Relaxed structures from a DFT study of an O vacancy in a stack of amorphous HfO2 between W(110) electrodes with 6.2 more O per nm²

They can include metastable forms and reference structures, such as a clean host or a free molecule. Learned potentials proposed many of the starting structures, and made any amorphous part.

A periodic cell (Hf52O117W80), relaxed in r2SCAN:
249
Lattice="10.3903 0 0 -0.9665 10.9352 0 -1.0394 0.0606 28.8357" pbc="T T T"
W 0.127 2.042 0.04
W 7.891 2.577 0.029
W 5.175 3.385 0.002
W 7.695 5.381 0.003
W 7.145 10.832 0.028
W 2.536 4.063 0.06
W -0.099 4.82 0.336
W 0.869 8.539 2.145
W 3.271 10.595 2.135
W 1.583 0.328 2.184
W 9.332 1.003 2.233
W 6.655 1.686 2.227
W 4.006 2.371 2.168
W 6.447 4.409 2.22
W 3.781 5.101 2.221
W 8.823 6.516 2.235
W 6.193 7.153 2.169
W 3.543 7.864 2.169
W 8.601 9.203 2.172
W 5.951 9.885 2.153
W 1.366 3.029 2.251
W 9.078 3.718 2.287
W 1.132 5.826 2.273
W 5.443 0.682 4.418
W 4.979 6.16 4.431
W 7.397 8.202 4.44
W 4.722 8.897 4.406
W 2.066 9.571 4.437
W -0.587 10.246 4.444
W 2.787 1.352 4.452
W 0.134 2.036 4.499
W 7.87 2.722 4.477
W 5.205 3.416 4.452
W 2.555 4.094 4.455
W -0.116 4.772 4.475
W 7.623 5.458 4.467
W 2.325 6.843 4.452
W -0.354 7.516 4.458
W 7.148 10.926 4.455
W 3.54 7.87 6.644
W 5.948 9.872 6.642
W 9.343 0.993 6.742
W 6.668 1.7 6.654
W 3.988 2.388 6.668
W 1.344 3.066 6.739
W 6.427 4.414 6.697
W 3.786 5.101 6.683
W 1.07 5.794 6.66
W 6.188 7.158 6.67
W 0.852 8.569 6.651
W 8.59 9.19 6.713
W 3.272 10.581 6.688
W 1.589 0.317 6.769
W 9.085 3.76 6.773
W 8.838 6.467 6.765
W 2.251 6.864 8.612
W 5.506 0.694 8.717
W 4.99 6.125 8.849
W 7.125 10.912 8.846
W 7.939 2.682 8.898
W 5.313 3.305 8.938
W 2.566 4.159 8.858
W -0.247 7.409 8.905
W 7.363 8.125 8.947
W 4.797 8.763 8.909
W -0.506 10.128 8.913
W 3.034 1.457 9.041
W 0.337 2.076 9.03
W 2.103 9.656 8.986
W 7.547 5.434 9.053
W -0.018 4.688 9.213
O 3.287 5.858 10.13
O 5.379 10.376 10.184
O 7.927 9.652 10.26
O 0.626 0.599 10.41
O 3.594 3.186 10.361
O 8.284 4.059 10.417
O 5.756 4.815 10.422
O 8.289 1.325 10.52
O 7.877 6.872 10.537
O 3.373 8.716 10.514
O 3.124 0.171 10.817
O 0.347 3.247 10.765
O 0.072 6.294 10.768
Hf 1.729 7.595 11.389
Hf 6.801 2.835 11.551
Hf 4.053 4.888 11.839
O -0.025 8.619 11.791
Hf 3.863 10.421 11.833
Hf 6.967 10.586 11.907
Hf 0.502 10.571 12.016
O 6.223 0.981 12.117
Hf 9.034 7.177 12.191
Hf -0.078 2.386 12.526
O 5.415 9.226 12.503
O 9.847 0.176 12.558
O 2.539 6.196 12.582
O 2.314 9.2 12.736
O 1.751 1.519 12.917
O 8.282 2.555 12.892
O 5.489 3.639 12.858
O 7.877 8.816 12.891
O 5.108 6.123 13.177
O 3 3.852 13.252
O 0.028 6.473 13.545
O 4.201 0.353 13.734
O 7.787 6.395 13.685
O -0.008 3.999 13.752
Hf 6.146 7.812 13.759
O 0.276 9.882 14.137
O 7.73 0.121 14.232
Hf 1.653 5.192 14.167
Hf 3.209 2.073 14.275
Hf 8.714 10.18 14.549
O -0.391 1.443 14.592
Hf 5.434 4.727 14.707
Hf 2.206 9.746 14.742
Hf 8.064 2.163 14.909
O 7.324 4.069 14.924
Hf 9.128 5.496 14.954
O 4.525 8.668 14.964
O 7.157 8.828 15.295
O 4.675 2.952 15.518
O 1.94 3.217 15.531
O 3.479 5.473 15.484
O 2.331 0.719 15.675
O 5.828 6.58 15.805
O 2.163 7.96 15.793
O 0.639 5.562 15.913
O -1.075 7.529 15.945
Hf 5.568 10.238 15.852
O 6.71 1.338 16.199
Hf 0.574 1.833 16.374
O 9.24 2.991 16.379
O 3.512 10.434 16.416
O 8.834 10.851 16.494
Hf 3.92 7.288 16.587
O 8.232 5.516 16.864
Hf 7.462 7.461 16.921
Hf 2.789 4.255 17.233
Hf 0.637 7.347 17.162
O 0.652 9.482 17.348
Hf 5.464 2.388 17.461
O 6.222 9.231 17.455
Hf 2.967 0.044 17.641
O 4.868 4.413 17.7
O 2.565 6.242 17.704
O 0.848 3.36 17.809
O 3.469 2.079 17.931
Hf 9.224 4.194 18.079
O 7.296 3.226 18.184
O 1.076 0.932 18.311
O -0.019 5.792 18.46
O 8.739 8.163 18.468
Hf -1.128 10.169 18.451
O 5.853 0.609 18.632
O 4.105 8.393 18.556
O 6.53 6.78 18.73
O 8.45 0.054 19.048
O 1.251 7.793 19.153
O 2.49 4.278 19.306
Hf 6.138 4.818 19.343
Hf 5.752 9.697 19.404
O 2.349 10.643 19.549
Hf 7.705 1.862 19.73
Hf 1.424 2.567 19.735
O -0.802 2.666 19.718
O 5.603 2.778 19.791
O 8.129 5.117 19.758
Hf 1.292 5.806 19.993
Hf 2.765 8.536 20.103
Hf 8.134 7.147 20.155
O -0.598 9.853 20.344
Hf 4.688 1.078 20.405
O 3.069 2.189 20.936
O 4.254 9.811 20.87
O 6.855 0.599 20.999
O 2.844 6.636 21.032
O -0.362 6.77 21.011
O 0.816 4.087 21.163
O 5.79 5.204 21.219
O 0.805 1.427 21.585
O 7.738 2.928 21.62
O 1.806 9.202 21.835
Hf 0.102 10.252 22.073
Hf -0.641 3.002 22.172
O 7.702 6.937 22.341
O 4.843 1.101 22.472
Hf 6.948 4.88 22.847
Hf 6.889 1.354 22.948
Hf 2.412 2.283 22.934
O 4.093 8.092 22.866
Hf 3.465 10.037 22.895
O 9.087 4.803 23.005
Hf 3.303 6.168 23.018
Hf -0.585 6.752 22.997
Hf 6.092 8.127 22.968
O 2.63 0.23 23.244
O 8.913 1.304 23.209
O -0.911 8.897 23.182
O 3.011 4.195 23.438
O 5.697 10.139 23.355
O 1.385 6.709 23.492
O 5.406 6.139 23.582
O 6.275 3.199 23.689
O 0.589 2.644 23.833
O 3.627 10.169 24.921
O 0.789 0.122 24.985
O 2.998 2.073 24.975
O 6.221 8.175 25.017
O 6.773 1.181 25.118
Hf -0.76 1.421 25.116
O 7.239 5.301 25.143
O -0.87 7.02 25.06
O 3.328 6.354 25.205
O 1.084 8.972 25.176
O 7.82 10.45 25.24
Hf -0.989 9.162 25.297
Hf 1.82 10.973 25.39
O 8.694 3.166 25.471
Hf 2.797 4.032 25.625
O 0.94 4.959 25.558
O 4.814 4.328 25.732
Hf 1.418 7.015 25.714
Hf 5.773 10.148 25.652
Hf 6.514 3.152 25.756
Hf 5.461 6.321 25.83
Hf -1.205 5.087 26.187
O -0.05 1.046 27.347
O 0.062 6.659 27.28
O 2.826 0.198 27.389
O 2.474 3.012 27.446
O 7.288 4.123 27.383
O 4.769 7.657 27.352
O 2.127 8.268 27.448
O -0.633 9.144 27.375
O 4.596 10.436 27.42
O 5.265 2.326 27.463
O 7.016 9.681 27.474
O -0.289 3.811 27.648
W 1.73 1.344 28.733
W -1.242 7.518 28.747
W 6.482 8.033 28.728
W 3.746 8.832 28.716
W 1.091 9.541 28.738
W -1.632 10.356 28.729
W 4.461 0.65 28.757
W 4.128 6.083 28.812
W 1.468 6.76 28.822

A periodic cell (Hf52O117W80), relaxed in r2SCAN:
249
Lattice="10.3903 0 0 -0.9665 10.9352 0 -1.0394 0.0606 28.8357" pbc="T T T"
W 7.872 2.584 0.016
W 5.165 3.386 -0.002
W 2.489 6.696 0.002
W 7.129 10.834 0.025
W 0.106 2.05 0.056
W 2.52 4.064 0.066
W -0.107 4.827 0.349
W 3.26 10.597 2.142
W 1.569 0.33 2.192
W 9.316 1.008 2.237
W 6.645 1.69 2.226
W 3.995 2.374 2.172
W 6.438 4.412 2.217
W 3.772 5.101 2.224
W 8.811 6.52 2.236
W 6.183 7.154 2.168
W 3.532 7.866 2.176
W 0.857 8.542 2.155
W 8.586 9.207 2.176
W 5.94 9.887 2.154
W 1.355 3.032 2.26
W 9.064 3.724 2.29
W 1.124 5.83 2.285
W 5.436 0.687 4.42
W 4.972 6.164 4.433
W 7.388 8.207 4.441
W 4.715 8.901 4.408
W 2.058 9.576 4.443
W -0.596 10.251 4.449
W 2.78 1.356 4.458
W 0.126 2.04 4.502
W 7.86 2.727 4.477
W 5.198 3.42 4.454
W 2.547 4.098 4.46
W -0.125 4.777 4.479
W 7.613 5.463 4.467
W 2.318 6.847 4.458
W -0.363 7.521 4.462
W 7.139 10.931 4.456
W 3.535 7.876 6.648
W 5.942 9.877 6.642
W 9.338 0.998 6.742
W 6.663 1.705 6.656
W 3.982 2.393 6.673
W 1.338 3.071 6.742
W 6.421 4.419 6.697
W 3.782 5.105 6.687
W 1.064 5.798 6.663
W 6.183 7.163 6.67
W 0.846 8.574 6.656
W 8.584 9.197 6.715
W 3.267 10.586 6.691
W 1.584 0.322 6.774
W 9.079 3.766 6.77
W 8.832 6.473 6.764
W 2.248 6.869 8.612
W 5.505 0.702 8.716
W 7.126 10.917 8.849
W 7.941 2.69 8.895
W 5.315 3.312 8.944
W 2.565 4.164 8.86
W 4.989 6.131 8.85
W -0.25 7.416 8.903
W 7.362 8.135 8.944
W 4.799 8.772 8.91
W -0.506 10.136 8.923
W 3.031 1.461 9.041
W 0.331 2.078 9.03
W 7.546 5.44 9.048
W 2.105 9.66 8.991
W -0.028 4.691 9.211
O 3.284 5.865 10.134
O 5.386 10.391 10.179
O 7.937 9.66 10.263
O 0.653 0.614 10.417
O 3.595 3.191 10.36
O 8.3 4.074 10.411
O 5.761 4.822 10.424
O 8.309 1.331 10.512
O 7.893 6.882 10.521
O 3.387 8.721 10.514
O 3.15 0.175 10.812
O 0.358 3.253 10.763
O 0.085 6.301 10.755
Hf 1.75 7.594 11.391
Hf 6.824 2.844 11.552
Hf 4.055 4.888 11.838
O 0.003 8.617 11.812
Hf 3.889 10.433 11.832
Hf 6.998 10.604 11.919
Hf 0.537 10.568 12.015
O 6.256 0.991 12.123
Hf 9.049 7.177 12.175
Hf -0.034 2.378 12.519
O 5.446 9.238 12.49
O 9.883 0.172 12.561
O 2.546 6.19 12.586
O 2.351 9.204 12.733
O 1.785 1.509 12.926
O 8.322 2.547 12.873
O 5.506 3.647 12.862
O 7.908 8.822 12.898
O 2.993 3.833 13.227
O 5.114 6.138 13.167
O 0.036 6.442 13.509
O 7.781 6.39 13.64
O 4.228 0.371 13.725
Hf 6.162 7.825 13.747
O 0.002 3.972 13.762
O 0.328 9.906 14.142
O 7.788 0.121 14.241
Hf 1.658 5.175 14.165
Hf 3.236 2.08 14.28
Hf 8.758 10.151 14.545
O -0.333 1.413 14.613
Hf 5.468 4.745 14.691
Hf 2.256 9.747 14.738
Hf 8.129 2.177 14.891
O 7.363 4.077 14.935
Hf 9.133 5.526 14.932
O 4.555 8.699 14.962
O 7.162 8.838 15.289
O 3.496 5.433 15.422
O 4.678 2.983 15.534
O 1.962 3.195 15.543
O 2.402 0.709 15.737
O 2.133 7.956 15.736
O 5.867 6.591 15.783
O -1.055 7.549 15.833
O 0.609 5.544 15.907
Hf 5.619 10.269 15.891
O 6.734 1.388 16.118
Hf 0.618 1.785 16.391
O 9.276 2.937 16.418
O 3.583 10.454 16.414
Hf 3.906 7.263 16.494
O -1.456 10.787 16.52
O 8.267 5.559 16.871
Hf 7.507 7.503 16.892
Hf 2.825 4.263 17.24
Hf 0.639 7.321 17.19
Hf 5.558 2.474 17.423
O 0.782 9.452 17.444
O 6.403 9.354 17.499
O 2.528 6.203 17.591
O 4.903 4.497 17.695
Hf 2.119 10.944 17.674
O 0.906 3.301 17.805
O 3.625 2.01 18.083
Hf 9.274 4.22 18.069
O 7.349 3.305 18.188
O 9.007 8.069 18.285
O 4.116 8.242 18.309
O 1.189 0.859 18.419
O 0.079 5.756 18.506
Hf -1.05 10.126 18.461
O 6.092 0.806 18.556
O 6.632 6.992 18.805
O 8.653 0.156 19.151
O 1.415 7.705 19.222
O 2.49 4.28 19.318
Hf 6.247 4.971 19.312
Hf 6.024 9.675 19.483
O 2.887 10.489 19.487
Hf 7.697 1.866 19.679
Hf 1.398 2.576 19.74
O -0.788 2.764 19.731
O 8.212 5.24 19.712
O 5.641 2.937 19.802
Hf 3.041 8.422 20.017
Hf 1.331 5.798 20.088
Hf 8.365 7.345 20.102
Hf 4.709 1.282 20.277
O -0.698 9.462 20.363
O 6.715 0.474 20.886
O 3.01 2.142 20.939
O 4.92 8.818 20.993
O 2.933 6.586 21.097
O -0.269 6.728 21.095
O 5.837 5.262 21.178
O 0.893 4.001 21.278
O 0.733 1.293 21.515
O 7.695 2.813 21.551
O 1.965 9.344 21.628
Hf 0.15 10.186 21.958
Hf -0.705 2.979 22.119
O 4.817 1.052 22.344
O 7.658 7.058 22.306
Hf 6.882 4.933 22.843
Hf 5.896 8.149 22.825
Hf 6.833 1.336 22.905
Hf 2.308 2.303 22.939
O 8.995 4.788 22.929
Hf -0.681 6.753 23.04
Hf 3.403 10.072 22.981
Hf 3.205 6.185 23.091
O 8.849 1.276 23.164
O 3.865 8.128 23.208
O -0.814 8.923 23.189
O 2.554 0.215 23.276
O 5.604 10.155 23.336
O 2.932 4.194 23.471
O 5.324 6.162 23.522
O 1.295 6.725 23.539
O 6.248 3.199 23.628
O 0.49 2.605 23.784
O 2.914 2.101 24.962
O 6.083 8.192 24.953
O 3.576 10.311 24.964
O 0.714 0.167 25.072
O 6.794 1.191 25.074
Hf -0.875 1.408 25.071
O 7.187 5.324 25.102
O -0.928 7.042 25.094
O 1.066 9.002 25.213
O 7.763 10.412 25.199
O 3.257 6.299 25.285
Hf -1.009 9.183 25.3
Hf 2.702 0.09 25.426
O 8.657 3.183 25.451
O 0.878 4.958 25.574
Hf 5.735 10.132 25.64
Hf 6.478 3.165 25.72
Hf 2.756 4.061 25.655
O 4.791 4.332 25.699
Hf 1.36 7.028 25.739
Hf 5.419 6.35 25.808
Hf -1.258 5.09 26.225
O 7.261 4.128 27.349
O 0.024 6.659 27.302
O 2.813 0.199 27.422
O -0.076 1.033 27.399
O 5.251 2.33 27.444
O 4.745 7.657 27.357
O -0.653 9.147 27.382
O 4.579 10.431 27.428
O 2.455 3.004 27.457
O 2.103 8.258 27.464
O 6.992 9.681 27.461
O -0.317 3.803 27.657
W 6.47 8.036 28.723
W 3.729 8.831 28.724
W -1.653 10.354 28.739
W 4.45 0.652 28.765
W 1.714 1.348 28.754
W 6.65 5.443 28.823
W 4.115 6.081 28.816
W -1.26 7.531 28.761
W 1.076 9.538 28.753

A periodic cell (Hf52O117W80), relaxed in HSE06:
249
Lattice="10.3903 0 0 -0.9665 10.9352 0 -1.0394 0.0606 28.8357" pbc="T T T"
W 7.852 2.594 0.031
W 5.138 3.388 0.027
W 7.674 5.393 0.005
W 2.48 6.724 0.008
W 7.108 10.84 0.043
W 0.108 2.061 0.071
W 2.505 4.078 0.084
W -0.119 4.842 0.363
W 3.247 10.612 2.148
W 1.56 0.343 2.201
W 9.308 1.022 2.239
W 6.634 1.702 2.24
W 3.983 2.385 2.182
W 6.424 4.422 2.224
W 3.753 5.114 2.234
W 8.797 6.534 2.239
W 6.171 7.162 2.178
W 3.519 7.878 2.179
W 0.847 8.553 2.158
W 8.575 9.22 2.189
W 5.929 9.899 2.162
W 1.344 3.042 2.263
W 9.052 3.734 2.292
W 1.107 5.839 2.289
W 5.419 0.7 4.42
W 4.956 6.178 4.429
W 7.377 8.217 4.437
W 4.698 8.915 4.408
W 2.044 9.587 4.449
W -0.608 10.26 4.446
W 2.765 1.365 4.462
W 0.112 2.049 4.5
W 7.846 2.734 4.473
W 5.181 3.432 4.458
W 2.534 4.107 4.458
W -0.14 4.787 4.472
W 7.598 5.47 4.461
W 2.303 6.858 4.462
W -0.376 7.532 4.462
W 7.126 10.94 4.459
W 3.513 7.884 6.641
W 5.922 9.89 6.623
W 9.324 1 6.729
W 6.643 1.715 6.653
W 3.969 2.4 6.676
W 1.323 3.077 6.739
W 6.408 4.431 6.682
W 3.766 5.109 6.681
W 1.043 5.807 6.656
W 6.165 7.177 6.653
W 0.825 8.58 6.66
W 8.572 9.199 6.709
W 3.255 10.592 6.697
W 1.566 0.324 6.774
W 9.064 3.768 6.753
W 8.826 6.479 6.756
W 2.219 6.872 8.589
W 5.503 0.712 8.714
W 2.566 4.177 8.836
W 4.974 6.15 8.816
W 7.11 10.931 8.835
W 7.939 2.705 8.866
W 5.304 3.332 8.947
W -0.291 7.396 8.92
W 7.346 8.157 8.894
W 4.786 8.799 8.893
W -0.518 10.144 8.917
W 3.031 1.476 9.035
W 0.322 2.074 9.034
W 7.525 5.441 9.019
W 2.099 9.67 8.997
W -0.053 4.661 9.217
O 3.268 5.882 10.11
O 7.951 9.664 10.206
O 5.406 10.385 10.162
O 3.602 3.212 10.341
O 5.787 4.914 10.344
O 0.655 0.612 10.405
O 8.322 4.094 10.366
O 8.055 6.932 10.396
O 8.319 1.32 10.474
O 3.403 8.72 10.491
O 3.146 0.155 10.791
O 0.338 3.226 10.75
O 0.132 6.243 10.751
Hf 1.79 7.561 11.366
Hf 6.859 2.763 11.52
Hf 4.094 4.878 11.788
O 0.038 8.558 11.814
Hf 3.898 10.405 11.807
Hf 7.009 10.542 11.897
Hf 0.537 10.526 11.98
O 6.288 0.94 12.128
Hf 9.1 7.132 12.17
O 9.89 0.129 12.536
Hf -0.025 2.34 12.513
O 5.458 9.205 12.479
O 2.58 6.155 12.567
O 2.366 9.176 12.706
O 5.567 3.655 12.762
O 1.8 1.481 12.891
O 8.343 2.508 12.86
O 7.916 8.77 12.858
O 5.156 6.111 13.136
O 3.102 3.827 13.249
O 0.069 6.428 13.541
O 4.234 0.326 13.708
O 0.054 3.954 13.738
O 7.846 6.363 13.653
Hf 6.198 7.781 13.743
O 0.326 9.848 14.112
O 7.789 0.071 14.21
Hf 1.717 5.143 14.152
Hf 3.236 2.038 14.266
Hf 8.765 10.146 14.54
O -0.349 1.394 14.57
Hf 5.473 4.693 14.641
Hf 2.258 9.721 14.713
Hf 8.101 2.12 14.878
O 7.366 4.025 14.864
Hf 9.18 5.455 14.927
O 4.569 8.645 14.929
O 7.216 8.788 15.291
O 4.76 2.89 15.438
O 2 3.18 15.523
O 3.536 5.446 15.46
O 2.361 0.668 15.666
O 5.879 6.546 15.745
O 2.23 7.957 15.792
Hf 5.607 10.195 15.825
O 0.709 5.519 15.894
O -1.01 7.496 16.014
O 6.754 1.282 16.168
O 9.271 2.936 16.34
Hf 0.609 1.778 16.36
O 3.55 10.421 16.406
O -1.513 10.811 16.486
Hf 4 7.261 16.556
O 8.264 5.466 16.804
Hf 7.504 7.414 16.935
Hf 2.768 4.261 17.247
Hf 0.729 7.298 17.162
Hf 5.463 2.326 17.386
O 6.177 9.165 17.431
O 0.659 9.417 17.396
Hf 2.008 10.929 17.642
O 4.856 4.327 17.673
O 2.655 6.253 17.664
O 0.881 3.303 17.771
O 3.498 2.029 17.92
Hf 9.258 4.154 18.024
O 7.274 3.157 18.142
O 1.097 0.889 18.291
O 0.063 5.728 18.415
Hf -1.128 10.099 18.462
O 6.458 6.673 18.62
O 8.59 8.135 18.604
O 4.11 8.421 18.62
O 5.874 0.637 18.658
O 7.471 10.929 19.041
O 1.268 7.734 19.19
O 2.417 4.288 19.311
Hf 6.188 4.731 19.254
Hf 5.724 9.673 19.4
O 2.367 10.626 19.544
O -0.791 2.62 19.615
O 8.184 5.055 19.579
Hf 7.72 1.826 19.717
Hf 1.387 2.547 19.728
O 5.625 2.81 19.893
Hf 1.202 5.799 20.062
Hf 2.768 8.521 20.146
Hf 7.91 7.003 20.252
O -0.554 9.942 20.34
Hf 4.683 1.09 20.402
O 3.031 2.168 20.94
O 4.235 9.844 20.896
O 6.869 0.589 21.012
O -0.491 6.729 21.019
O 6.223 5.493 21.104
O 2.795 6.605 21.084
O 0.771 4.057 21.191
O 0.767 1.463 21.635
O 7.797 2.892 21.608
O 1.795 9.246 21.846
Hf 0.099 10.302 22.082
Hf -0.646 3.018 22.259
O 4.839 1.129 22.472
O 7.711 7.053 22.491
Hf 6.892 1.374 22.933
Hf 6.972 4.959 22.938
O 4.025 8.126 22.885
Hf 3.44 10.083 22.91
Hf 2.389 2.321 22.954
O 9.065 4.855 23.048
Hf -0.617 6.836 23.022
Hf 6.022 8.161 22.979
Hf 3.238 6.213 23.079
O -0.883 8.959 23.222
O 2.607 0.268 23.274
O 8.902 1.318 23.275
O 5.67 10.159 23.377
O 2.965 4.231 23.46
O 5.355 6.151 23.546
O 1.344 6.769 23.543
O 6.296 3.234 23.666
O 0.575 2.667 23.897
O 3.603 10.224 24.936
O 0.766 0.165 25.047
O 2.981 2.113 24.992
O 6.114 8.194 25.045
O 6.749 1.208 25.118
O -0.887 7.064 25.093
Hf -0.798 1.441 25.176
O 7.206 5.342 25.157
O 3.296 6.371 25.248
O 1.071 9.015 25.232
Hf -0.991 9.202 25.339
O 7.796 10.462 25.282
Hf 2.767 0.081 25.416
O 8.663 3.204 25.484
O 0.911 4.996 25.595
Hf 2.769 4.063 25.668
O 4.793 4.341 25.718
Hf 5.742 10.177 25.67
Hf 6.486 3.169 25.753
Hf 1.385 7.047 25.756
Hf 5.423 6.337 25.876
Hf -1.227 5.118 26.226
O 0.033 6.699 27.31
O 2.804 0.21 27.424
O -0.058 1.049 27.409
O 7.226 4.127 27.387
O 4.735 7.665 27.402
O -0.649 9.167 27.425
O 4.566 10.437 27.445
O 5.218 2.327 27.495
O 2.443 3.023 27.476
O 2.104 8.29 27.489
O 6.994 9.694 27.509
O -0.325 3.829 27.672
W 1.711 1.37 28.75
W 6.45 8.048 28.743
W 3.72 8.847 28.739
W 4.435 0.664 28.766
W 4.096 6.103 28.828
W -1.263 7.538 28.774
W 1.078 9.569 28.758
W -1.668 10.372 28.757

A periodic cell (Hf52O117W80), relaxed in HSE06:
249
Lattice="10.3903 0 0 -0.9665 10.9352 0 -1.0394 0.0606 28.8357" pbc="T T T"
W 7.854 2.592 0.023
W 5.149 3.383 0.023
W 2.479 6.714 0.011
W 7.115 10.834 0.037
W 0.109 2.058 0.085
W 2.508 4.072 0.086
W -0.109 4.839 0.371
W 1.565 0.338 2.206
W 9.311 1.02 2.242
W 6.641 1.699 2.238
W 3.99 2.383 2.185
W 6.433 4.42 2.223
W 3.761 5.109 2.235
W 8.804 6.532 2.239
W 6.178 7.157 2.175
W 3.526 7.874 2.18
W 0.853 8.55 2.163
W 8.578 9.217 2.191
W 5.936 9.895 2.16
W 3.255 10.607 2.151
W 1.35 3.039 2.27
W 9.057 3.734 2.296
W 1.116 5.838 2.296
W 5.428 0.7 4.422
W 4.964 6.177 4.43
W 7.383 8.218 4.439
W 4.707 8.914 4.41
W 2.774 1.365 4.466
W 0.118 2.049 4.505
W 7.853 2.735 4.477
W 5.19 3.432 4.459
W 2.542 4.107 4.462
W -0.134 4.788 4.476
W 7.605 5.471 4.464
W 2.312 6.857 4.465
W -0.37 7.532 4.465
W 2.052 9.587 4.452
W -0.601 10.26 4.451
W 7.133 10.941 4.462
W 3.523 7.886 6.644
W 5.931 9.892 6.628
W 9.332 1.004 6.734
W 6.651 1.718 6.655
W 3.977 2.402 6.677
W 1.331 3.081 6.742
W 6.414 4.432 6.684
W 3.774 5.112 6.684
W 1.053 5.809 6.658
W 6.173 7.179 6.659
W 0.835 8.585 6.661
W 8.579 9.204 6.714
W 3.264 10.595 6.699
W 1.574 0.328 6.776
W 9.071 3.772 6.76
W 8.832 6.483 6.757
W 2.229 6.876 8.594
W 5.51 0.716 8.715
W 2.572 4.183 8.839
W 4.981 6.151 8.825
W 7.115 10.935 8.841
W 7.942 2.71 8.873
W 5.311 3.336 8.949
W -0.275 7.407 8.91
W 7.351 8.162 8.903
W 4.792 8.802 8.9
W -0.51 10.151 8.924
W 3.034 1.483 9.033
W 0.331 2.08 9.04
W 7.53 5.448 9.025
W 2.106 9.678 8.999
W -0.041 4.674 9.216
O 3.277 5.885 10.113
O 7.951 9.671 10.22
O 5.412 10.398 10.164
O 3.607 3.215 10.341
O 0.651 0.617 10.415
O 8.323 4.098 10.372
O 5.785 4.898 10.363
O 8.019 6.928 10.416
O 8.323 1.334 10.48
O 3.406 8.735 10.496
O 0.12 6.278 10.742
O 3.143 0.176 10.793
O 0.345 3.239 10.754
Hf 1.779 7.585 11.369
Hf 6.857 2.803 11.531
Hf 4.075 4.889 11.802
O 0.036 8.585 11.838
Hf 3.9 10.442 11.799
Hf 7.014 10.577 11.903
Hf 0.546 10.55 11.993
O 6.295 0.97 12.129
Hf 9.082 7.158 12.159
Hf -0.014 2.359 12.515
O 5.458 9.242 12.481
O 9.895 0.155 12.553
O 2.558 6.166 12.566
O 2.376 9.202 12.707
O 5.556 3.672 12.797
O 1.802 1.498 12.913
O 8.349 2.534 12.863
O 7.917 8.806 12.872
O 5.126 6.14 13.147
O 3.06 3.832 13.238
O 0.047 6.413 13.5
O 7.802 6.384 13.615
O 4.232 0.368 13.702
Hf 6.178 7.819 13.734
O 0.042 3.95 13.754
O 0.348 9.902 14.125
O 7.812 0.108 14.242
Hf 1.685 5.157 14.155
Hf 3.241 2.067 14.281
Hf 8.776 10.147 14.535
O -0.321 1.402 14.605
Hf 5.477 4.733 14.652
Hf 2.278 9.739 14.711
Hf 8.14 2.165 14.883
O 7.376 4.066 14.907
Hf 9.152 5.518 14.919
O 4.575 8.689 14.953
O 7.184 8.825 15.278
O 3.515 5.427 15.421
O 4.715 2.964 15.499
O 1.987 3.179 15.55
O 2.413 0.689 15.738
O 2.15 7.965 15.74
O 5.881 6.576 15.762
O -1.042 7.519 15.835
O 0.634 5.532 15.893
Hf 5.636 10.255 15.88
O 6.75 1.371 16.112
Hf 0.626 1.767 16.387
O 9.281 2.913 16.415
O 3.594 10.442 16.396
Hf 3.92 7.262 16.488
O -1.435 10.778 16.512
O 8.282 5.535 16.853
Hf 7.516 7.478 16.881
Hf 2.807 4.272 17.248
Hf 0.654 7.302 17.191
Hf 5.556 2.453 17.408
O 6.395 9.321 17.486
O 0.78 9.427 17.467
O 2.539 6.208 17.573
O 4.884 4.46 17.705
Hf 2.125 10.915 17.665
O 0.906 3.277 17.802
O 3.641 1.971 18.093
Hf 9.27 4.204 18.061
O 7.343 3.289 18.181
O 9.003 8.048 18.29
O 4.112 8.229 18.322
O 1.196 0.841 18.413
O 6.094 0.796 18.547
O 0.089 5.732 18.501
Hf -1.05 10.106 18.463
O 6.636 6.94 18.77
O 8.643 0.134 19.136
O 1.423 7.672 19.235
O 2.462 4.278 19.318
Hf 6.245 4.936 19.307
Hf 6.019 9.655 19.472
O 2.896 10.466 19.48
Hf 7.689 1.841 19.668
Hf 1.387 2.56 19.741
O -0.792 2.751 19.727
O 8.212 5.218 19.695
O 5.647 2.916 19.801
Hf 3.042 8.408 20.031
Hf 1.307 5.789 20.111
Hf 8.344 7.317 20.086
Hf 4.695 1.27 20.261
O -0.688 9.477 20.364
O 6.702 0.456 20.876
O 2.997 2.129 20.943
O 4.931 8.788 20.989
O 2.908 6.573 21.122
O -0.296 6.723 21.106
O 5.862 5.251 21.176
O 0.89 3.977 21.293
O 0.72 1.293 21.523
O 7.693 2.776 21.538
O 1.967 9.367 21.632
Hf 0.145 10.19 21.964
Hf -0.725 2.976 22.114
O 4.812 1.04 22.333
O 7.639 7.071 22.333
Hf 5.87 8.151 22.846
Hf 6.818 1.332 22.892
Hf 2.273 2.323 22.946
O 8.969 4.794 22.919
Hf 6.866 4.948 22.862
Hf 3.382 10.088 23.004
Hf 3.182 6.195 23.119
Hf -0.704 6.766 23.054
O 8.834 1.268 23.16
O 3.843 8.141 23.212
O -0.814 8.931 23.21
O 2.531 0.23 23.295
O 5.579 10.156 23.348
O 2.902 4.206 23.494
O 5.304 6.173 23.526
O 6.258 3.196 23.628
O 1.274 6.737 23.562
O 0.455 2.604 23.783
O 2.869 2.121 24.973
O 6.034 8.197 24.977
O 3.556 10.352 24.98
O 0.682 0.183 25.109
O 6.814 1.198 25.072
Hf -0.92 1.409 25.055
O 7.17 5.322 25.122
O -0.939 7.05 25.108
O 1.052 9.02 25.241
O 7.747 10.399 25.209
O 3.245 6.302 25.301
Hf -1.012 9.191 25.33
Hf 2.673 0.114 25.443
O 8.647 3.191 25.468
O 0.865 4.973 25.6
Hf 6.477 3.171 25.725
Hf 2.744 4.075 25.686
O 4.783 4.328 25.698
Hf 5.722 10.143 25.653
Hf 5.407 6.344 25.841
Hf 1.346 7.035 25.758
Hf -1.268 5.096 26.26
O 0.015 6.689 27.316
O 2.807 0.202 27.446
O 7.23 4.121 27.363
O 4.736 7.655 27.393
O -0.652 9.161 27.421
O 4.57 10.424 27.448
O -0.046 1.02 27.475
O 5.225 2.321 27.479
O 2.448 3.01 27.488
O 2.101 8.271 27.489
O 6.993 9.691 27.487
O -0.332 3.809 27.681
W 6.459 8.044 28.732
W 3.723 8.837 28.736
W 4.442 0.657 28.768
W 1.716 1.364 28.77
W 6.647 5.447 28.83
W 4.103 6.096 28.831
W -1.26 7.54 28.779
W 1.084 9.555 28.764
W -1.668 10.359 28.763
